Relaxed crystal structures

Y3CuO6 (P-1), relaxed in r2SCAN+U:
{"group": "P-1", "cell": {"a": 3.578, "b": 5.398, "c": 6.828, "alpha": 91.11, "beta": 102.32, "gamma": 91.51}, "sites": [["Y", "1a", 0, 0, 0], ["Y", "2i", 0.3902, 0.468, 0.7301], ["Cu", "1b", 0, 0, 0.5], ["O", "2i", 0.124, 0.8045, 0.3014], ["O", "2i", 0.1508, 0.2913, 0.388], ["O", "2i", 0.4797, 0.7429, 0.9787]]}
